Relaxed structures: amorphous Si52P26Mg22 oxide

A learned potential made each cell by melting and quenching, and DFT then relaxed it at 0 K.

A cell of the glass, with its volume free (Mg8O64P8Si18), relaxed in r2SCAN+rVV10:
98
Lattice="10.8616 0 0 0 10.8616 0 0 0 10.8616" pbc="T T T"
O 4.636 6.278 0.128
Si 7.761 1.469 0.255
O 2.308 8.2 0.52
Si 4.691 0.999 0.636
P 5.682 7.103 0.784
O 6.339 0.912 0.908
O 0.371 2.527 1.153
O 4.317 10.409 1.181
O 3.895 2.173 1.404
O 6.782 6.199 1.442
O 8.22 9.41 1.41
O 8.624 2.058 1.517
Mg 6.272 9.664 1.563
O 10.393 0.157 1.873
O 3.03 4.734 1.874
O 5.15 7.983 1.917
O 5.669 3.913 1.99
Mg 3.395 8.87 2.021
Si 10.13 1.741 2.062
Si 4.11 3.54 2.188
Si 9.448 9.793 2.366
O 10.394 8.512 2.464
Si 6.593 5.087 2.627
O 1.088 6.466 2.59
O 8.041 4.674 3.194
Si 2.103 5.329 3.189
Si 0.085 7.405 3.49
O 10.365 2.129 3.617
O 3.713 3.206 3.716
O 1.134 4.116 3.673
O 5.716 5.735 3.817
O 8.894 10.314 3.835
O 6.404 9.528 3.866
O 9.676 6.552 4.036
O 3.737 8.792 4.021
O 2.999 5.915 4.333
Si 8.806 5.292 4.518
Si 0.142 3.261 4.595
O 0.859 8.138 4.681
Si 5.129 8.915 4.772
Si 7.622 10.226 4.782
P 4.454 2.924 5.026
O 4.38 1.358 5.096
O 5.844 3.377 5.106
O 9.781 4.172 5.162
Mg 2.638 7.518 5.282
O 6.997 0.749 5.37
Si 6.055 6.023 5.369
O 5.606 7.575 5.543
O 7.648 5.771 5.566
O 0.965 2.645 5.883
Si 5.519 0.646 6.043
O 5.1 9.955 6.042
O 3.485 3.467 6.09
O 7.895 9.316 6.096
O 5.183 5.366 6.595
Mg 0.557 8.527 6.57
O 2.509 9.217 6.667
Si 2.132 3.097 6.934
O 1.595 6.862 6.958
O 9.666 7.856 6.986
P 8.839 9.049 7.338
O 5.275 1.23 7.522
O 9.793 10.243 7.529
O 1.675 4.371 7.771
O 2.664 1.908 7.91
O 8.191 2.053 7.919
P 3.106 9.096 8.049
O 6.278 3.662 8.052
P 5.448 5.041 8.096
Si 1.171 5.866 8.094
O 4.208 8.116 8.276
Si 3.967 1.149 8.483
O 10.493 5.784 8.466
O 7.9 8.847 8.537
O 6.34 6.101 8.634
O 3.56 10.451 8.604
Mg 9.593 0.923 8.732
P 7.607 3.163 8.704
O 8.498 4.38 8.765
O 4.178 4.703 8.794
Mg 6.118 7.977 8.768
O 1.821 8.852 8.963
O 0.007 2.174 9.537
Si 9.475 5.373 9.65
O 1.783 6.482 9.63
O 4.465 1.47 9.963
O 8.514 0.402 10.239
O 7.262 2.766 10.178
P 1.403 7.952 10.226
O 1.842 3.701 10.424
Mg 3.155 5.146 10.449
O 8.723 6.496 10.395
O 10.816 8.226 10.357
Mg 8.717 8.388 10.54
P 0.458 3.167 10.578
O 10.285 4.345 10.676
O 6.387 8.133 10.721

A cell of the glass, with its volume free (Mg7O68P10Si18), relaxed in r2SCAN+rVV10:
103
Lattice="11.2152 0 0 0 11.2152 0 0 0 11.2152" pbc="T T T"
O 0.831 5.406 0.129
Si 6.385 5.709 0.122
O 6.913 2.161 0.217
O 9.227 3.361 0.153
O 3.688 0.643 0.261
Si 7.322 0.567 0.312
O 7.505 6.829 0.414
Si 4.678 10.545 0.393
Si 2.711 8.533 0.563
O 9.457 8.537 0.649
O 10.932 1.443 0.71
O 1.455 9.408 0.837
O 3.539 4.842 0.981
Mg 0.178 10.744 1.178
Si 10.191 2.731 1.292
O 9.872 6.009 1.329
Si 8.784 7.191 1.314
P 0.116 5.409 1.388
O 5.965 5.008 1.566
O 7.822 0.026 1.697
O 11.102 3.961 1.933
O 3.38 8.035 2.001
O 4.913 10.18 1.953
P 4.587 4.454 2.067
O 4.655 2.999 2.354
O 0.781 6.23 2.545
O 9.275 2.397 2.606
O 8.344 7.514 2.808
Si 4.476 8.864 2.816
O 10.697 10.252 2.921
O 5.741 7.873 3.027
O 4.305 5.261 3.341
Mg 7.469 0.014 3.613
Si 7.107 7.694 3.835
Mg 5.235 1.972 3.922
O 7.251 2.012 3.887
P 8.571 2.757 3.934
O 8.187 4.289 3.924
Si 1.02 6.887 4.029
O 0.911 8.51 4.008
O 3.946 9.412 4.249
P 11.092 9.673 4.248
O 5.617 0.067 4.283
O 3.254 0.617 4.496
O 2.31 3.881 4.553
O 2.484 6.564 4.572
Si 3.253 5.135 4.652
O 7.346 9.071 4.657
O 7.097 6.462 4.863
O 9.908 8.824 4.882
P 4.296 10.8 4.926
O 11.134 6.22 5.006
O 9.478 2.497 5.088
O 8.69 11.129 5.24
Si 7.724 5.055 5.321
O 0.301 10.687 5.269
Mg 2.577 2.19 5.428
O 4.599 2.635 5.635
Si 8.618 9.581 5.563
Mg 10.262 0.92 6.021
O 4.235 5.206 5.953
O 6.672 4.203 6.167
O 9.035 5.226 6.22
Si 10.574 5.616 6.367
O 4.419 10.573 6.388
O 0.748 1.984 6.476
Si 5.1 3.912 6.453
O 0.249 4.393 6.925
O 8.548 9.154 7.098
P 0.784 3.075 7.543
O 10.583 6.775 7.533
O 2.345 3.34 7.638
O 7.066 0.477 8.113
O 9.609 0.839 8.119
O 4.856 3.71 8.059
Mg 5.374 10.602 8.051
O 6.155 8.854 8.327
Si 7.678 8.611 8.357
O 8.273 7.064 8.532
P 8.252 1.072 8.776
Si 3.444 3.664 8.827
P 9.738 6.615 8.842
O 0.187 2.769 8.858
O 4.016 0.355 9.004
O 8.056 2.618 9.041
O 3.08 5.04 9.541
O 9.802 5.328 9.499
O 10.406 7.847 9.668
O 8.396 9.276 9.724
Mg 11.021 1.066 9.844
O 1.688 0.635 9.953
P 3.135 0.974 10.033
O 3.344 2.538 9.982
O 8.462 0.566 10.275
O 7.021 4.578 10.403
P 9.736 9.046 10.425
O 10.593 10.252 10.507
Si 7.829 3.206 10.573
O 5.045 6.317 10.719
Si 3.471 5.864 10.859
O 2.568 7.162 10.941
O 3.92 9.3 10.949
O 6.089 10.899 10.922

A cell of the glass, with its volume free (Mg8O64P8Si18), relaxed in r2SCAN+rVV10:
98
Lattice="10.8701 0 0 0 10.8701 0 0 0 10.8701" pbc="T T T"
O 0.858 8.48 0.103
O 7.176 3.617 0.214
Si 10.418 7.571 0.236
O 1.612 1.802 0.327
O 7.198 7.024 0.371
O 4.273 5.751 0.458
O 7.056 9.631 0.59
O 9.446 2.635 0.663
O 10.737 6.085 0.744
O 5.319 1.883 0.868
O 2.356 10.38 0.936
O 10.755 0.082 1.167
P 1.312 0.67 1.245
O 9.322 8.285 1.216
P 8.242 3.271 1.335
Si 7.682 8.315 1.267
Mg 6.629 0.459 1.483
O 0.864 3.896 1.98
Si 0.738 5.472 1.955
Si 3.689 5.565 1.97
O 2.188 6.185 1.965
O 8.522 4.477 2.175
O 7.529 2.237 2.288
O 3.762 4.039 2.455
O 1.487 1.003 2.745
Mg 5.345 2.891 2.655
O 7.238 8.284 2.831
O 4.521 6.513 2.993
Mg 2.306 2.813 3.137
O 5.832 10.799 3.154
O 10.851 6.178 3.279
Mg 0.179 10.461 3.428
O 4.086 1.641 3.611
P 4.661 0.313 3.997
Mg 8.126 3.676 3.962
O 3.647 10.054 4.095
O 6.214 3.648 4.405
Si 7.147 8.231 4.425
O 1.184 9.308 4.531
O 9.458 10.783 4.476
P 10.508 5.625 4.648
Si 4.476 6.72 4.597
O 9.4 2.41 4.697
O 9.147 5.089 4.809
O 0.749 4.562 4.883
O 5.924 7.357 4.952
O 8.565 7.731 4.967
O 3.272 7.676 5.074
Si 2.631 9.175 5.115
P 9.117 1.098 5.325
O 2.299 2.832 5.263
O 6.969 9.607 5.309
O 4.373 5.302 5.375
O 5.186 0.437 5.535
O 7.527 1.095 5.612
Si 5.502 4.188 5.746
O 10.781 6.721 5.717
P 1.42 3.729 6.048
P 6.562 10.837 6.1
Si 9.375 7.355 6.285
O 2.912 9.765 6.616
O 4.862 3.027 6.672
O 6.569 5.037 6.7
O 9.663 0.961 6.768
O 0.311 3.058 6.858
O 2.008 4.797 6.982
O 8.658 6.234 7.194
O 9.647 8.614 7.237
O 1.256 0.736 7.427
P 7.809 4.997 7.641
O 6.541 10.667 7.564
Si 10.838 1.664 7.694
O 8.491 3.715 7.699
Si 2.577 10.791 7.823
O 3.795 0.98 8.061
Si 4.364 2.504 8.124
Si 2.229 4.733 8.667
O 3.262 3.482 8.759
Si 9.153 8.664 8.779
O 7.527 8.25 8.871
O 7.32 5.529 9.035
O 2.956 6.146 9.022
O 5.652 2.597 9.094
O 10.483 1.877 9.205
O 2.278 9.943 9.178
O 5.305 7.149 9.35
O 9.148 10.12 9.389
O 0.939 4.507 9.502
Mg 7.125 10.265 9.463
O 9.848 7.461 9.595
Si 6.858 6.959 9.66
Si 3.94 6.783 10.125
O 7.373 1.092 10.416
Mg 9.47 0.847 10.504
Si 6.292 2.317 10.529
Si 2.223 9.243 10.63
Mg 0.334 3.217 10.742
O 3.424 8.186 10.747

A cell of the glass, with its volume free (Mg7O66P10Si17), relaxed in r2SCAN+rVV10:
100
Lattice="11.1358 0 0 0 11.1358 0 0 0 11.1358" pbc="T T T"
O 8.571 6.861 0.051
O 7.575 4.697 0.251
Si 1.074 5.658 0.354
P 6.443 3.666 0.485
O 0.515 0.807 0.572
Si 6.918 0.751 0.596
O 4.615 6.696 0.552
O 9.939 9.004 0.636
O 3.404 1.621 0.821
O 7.222 2.366 0.834
O 7.98 10.745 0.832
Mg 1.572 2.351 1.101
O 10.82 4.721 1.106
O 5.638 0.38 1.457
O 5.507 4.071 1.545
Si 9.018 9.842 1.676
Si 4.225 0.931 2.019
O 1.557 5.755 1.96
Mg 4.986 5.855 2.263
P 0.441 4.694 2.474
O 9.768 11.036 2.475
O 3.5 10.705 2.588
O 1.081 3.335 2.676
O 6.573 6.732 2.745
O 8.344 8.799 2.702
O 1.111 0.243 3.247
O 4.551 1.885 3.329
Si 7.452 7.728 3.547
O 10.811 5.232 3.64
Si 10.709 0.254 3.692
O 3.696 5.572 3.699
Si 2.405 10.58 3.745
O 1.909 9.068 4.212
O 10.478 1.711 4.465
O 8.501 6.88 4.579
O 6.653 8.581 4.671
Si 5.118 2.265 4.794
O 10.416 10.3 4.841
O 4.111 8.378 4.913
O 5.634 3.798 4.971
P 2.967 5.521 4.987
O 3 11.127 5.116
O 6.442 1.388 5.192
O 1.899 4.533 5.258
O 2.149 6.898 5.251
P 2.65 8.368 5.4
Mg 0.01 5.201 5.52
Si 5.497 8.71 5.772
P 10.998 1.973 5.928
O 1.371 1.761 5.954
O 3.985 2.158 5.956
O 6.694 5.872 6.011
P 8.186 6.265 5.955
O 5.472 10.304 6.073
Si 5.485 4.805 6.221
O 9.046 5.08 6.216
O 4.032 5.544 6.15
O 8.151 10.725 6.173
Si 6.67 0.21 6.263
Si 2.832 1.068 6.307
Si 9.746 10.532 6.294
O 10.641 3.332 6.383
O 10.342 0.864 6.799
O 2.422 8.872 6.774
O 8.39 7.371 7.04
O 5.448 7.902 7.1
O 10.227 9.26 7.103
O 10.877 6.57 7.194
O 5.529 4.142 7.704
Si 9.928 7.772 7.652
O 2.89 0.474 7.754
O 6.436 0.731 7.807
Mg 10.264 4.725 7.975
O 0.926 4.26 8.434
Mg 2.999 9.7 8.56
Mg 5.981 7.914 8.884
O 6.868 9.657 9.026
O 3.421 3.153 9.119
Si 4.73 4.139 9.109
P 6.156 10.967 9.063
O 9.719 8.045 9.224
O 4.675 10.814 9.348
O 9.02 5.084 9.4
O 10.63 0.091 9.46
Si 1.771 3.462 9.453
O 4.174 5.597 9.468
O 6.797 6.27 9.546
O 4.035 8.042 9.619
Mg 3.288 1.048 9.75
O 1.416 1.885 9.729
O 1.933 10.65 10.037
O 6.692 0.81 10.134
O 5.748 3.479 10.233
P 0.677 0.414 10.256
P 8.002 5.751 10.264
P 3.782 6.786 10.457
O 2.309 6.593 10.731
Si 9.922 7.727 10.784
O 1.725 4.151 10.944
O 0.036 6.776 10.913

A cell of the glass, with its volume free (Mg7O68P10Si18), relaxed in r2SCAN+rVV10:
103
Lattice="11.1357 0 0 0 11.1357 0 0 0 11.1357" pbc="T T T"
Si 0.759 1.861 0.07
O 0.594 3.406 0.055
Mg 2.043 4.709 0.056
O 7.327 7.524 0.128
O 4.015 1.964 0.513
O 7.234 5.086 0.528
O 1.246 8.175 0.669
O 3.833 8.448 0.71
Si 7.066 3.345 0.787
O 8.526 10.649 0.78
O 5.174 6.396 0.868
O 6.851 1.468 1.013
P 6.797 6.431 1.065
Si 0.25 6.94 1.119
O 5.568 3.585 1.469
Si 2.473 8.744 1.541
P 7.655 0.348 1.644
O 1.048 1.298 1.61
O 3.154 4.106 1.599
Mg 7.949 8.761 1.591
P 4.175 2.982 1.719
O 1.117 5.731 1.654
O 2.449 10.363 1.725
O 8.26 3.373 1.891
O 10.404 7.693 2.144
O 6.619 10.349 2.198
O 7.111 6.895 2.441
P 1.388 0.101 2.513
O 0.146 10.301 2.511
O 8.361 0.985 2.913
O 3.991 2.267 2.995
O 2.55 7.994 2.997
Mg 1.983 4.711 3.093
Si 10.35 9.034 3.094
O 8.846 9.381 3.155
Si 8.253 2.62 3.308
O 4.795 9.066 3.521
Si 5.955 10.151 3.701
O 1.898 0.557 3.818
O 5.441 0.463 4.079
O 6.837 2.786 4.088
O 9.474 3.2 4.143
O 1.024 3.516 4.242
Si 3.662 8.151 4.184
O 11.074 8.708 4.507
O 3.473 4.462 4.585
O 4.301 6.733 4.622
Mg 2.911 2.341 4.687
O 6.927 9.642 4.883
Si 6.048 1.676 4.985
Si 10.823 3.165 5.04
P 4.185 5.423 5.508
O 2.935 8.843 5.465
O 10.847 1.652 5.604
O 7.317 0.965 5.798
O 4.802 2.173 5.828
O 5.677 5.033 5.825
Si 10.794 9.547 5.846
O 9.393 10.343 5.778
Si 7.811 10.559 5.866
O 0.848 10.567 6.227
O 10.589 4.109 6.382
O 2.199 1.784 6.489
Si 0.809 1.019 6.599
O 3.488 5.688 6.811
O 8.199 5.056 6.852
P 3.476 9.128 6.93
O 10.841 8.484 7.064
O 3.65 10.574 7.145
Si 6.61 4.952 7.211
O 4.672 8.272 7.163
Mg 3.907 1.328 7.312
O 7.404 10.062 7.376
Si 9.478 4.31 7.52
O 6.408 3.455 7.875
O 2.325 8.524 7.868
O 0.192 1.075 8.107
O 8.934 2.949 8.245
O 6.229 6.125 8.221
Mg 4.331 6.683 8.255
Si 0.745 8.592 8.286
O 7.148 1.001 8.753
Si 7.438 2.625 8.822
O 10.136 5.197 8.776
P 7.676 10.68 8.774
O 9.209 10.797 8.881
O 0.46 7.174 9.055
O 9.034 7.422 9.128
Si 10.74 0.102 9.233
O 4.301 1.511 9.185
Mg 7.017 7.73 9.317
O 0.45 9.842 9.257
P 10.203 6.581 9.465
O 7.045 9.746 9.722
O 5.016 7.709 9.83
O 3.18 3.641 9.951
P 3.416 2.183 10.173
O 2.085 1.368 10.31
O 7.3 3.076 10.34
O 10.734 0.879 10.631
O 3.11 6.342 10.563
O 10.436 6.39 10.991
P 4.256 7.199 11.015
